Relaxed structures from a DFT study of one Zn atom on free-standing graphene with a single C vacancy whose 3 rim atoms are replaced by N

They can include metastable forms and reference structures, such as a clean host or a free molecule. Learned potentials proposed many of the starting structures, and made any amorphous part.

A slab (C68N3Zn, net moment 1 μB), relaxed in r2SCAN+rVV10:
72
Lattice="14.7285 0 0 -7.3642 12.7552 0 0 0 14" pbc="T T F"
C -0.001 5.677 6.14
C -1.231 6.379 6.12
C 1.228 6.38 6.121
C -1.229 7.795 6.095
C 1.227 7.795 6.095
C -2.456 8.502 6.12
C -0.001 8.504 6.085
C 2.453 8.501 6.119
C -2.449 9.917 6.14
C -0.001 9.921 6.095
C 2.446 9.917 6.137
C -1.227 10.63 6.12
C 1.224 10.63 6.118
C 4.912 0.001 6.214
C 7.363 0.002 6.161
C 9.813 0.001 6.209
C 7.363 1.418 6.197
C 9.829 1.416 6.249
C 6.129 2.126 6.223
C 8.597 2.126 6.22
C 6.135 3.543 6.23
C 8.592 3.543 6.228
C 4.904 4.246 6.224
C 9.821 4.246 6.221
C -0.001 4.266 6.218
C 2.456 4.255 6.214
C 7.363 4.252 6.226
C 12.27 4.255 6.211
C -2.458 5.67 6.153
C 2.455 5.67 6.155
C 4.909 5.669 6.199
C 7.363 5.67 6.229
C 9.817 5.669 6.197
C 3.682 6.377 6.164
C 6.138 6.384 6.222
C 8.587 6.384 6.221
C 11.043 6.377 6.162
C -3.683 7.793 6.154
C 3.681 7.793 6.153
C 4.907 8.5 6.21
C 9.819 8.5 6.212
C -3.671 10.622 6.219
C 3.668 10.622 6.214
C -1.227 12.048 6.154
C 1.224 12.048 6.151
C 4.897 1.416 6.254
C 3.651 2.109 6.319
C 11.075 2.109 6.314
C 3.674 3.534 6.255
C 11.052 3.534 6.25
C -1.228 3.561 6.261
C 1.226 3.561 6.263
C 6.14 7.806 6.251
C 8.586 7.806 6.251
C 7.363 8.538 6.315
C -4.895 9.912 6.262
C 4.893 9.912 6.257
C -3.668 12.038 6.263
C 3.666 12.037 6.257
C 2.418 1.397 6.44
C 12.308 1.397 6.434
C -1.19 2.157 6.436
C 1.188 2.157 6.439
C 7.363 9.962 6.435
C -6.093 10.647 6.438
C 6.089 10.647 6.434
C -4.903 12.707 6.44
C 4.901 12.707 6.432
N -0.001 1.546 6.617
N -6.028 11.983 6.618
N 6.025 11.983 6.611
Zn 14.724 -0.001 7.915
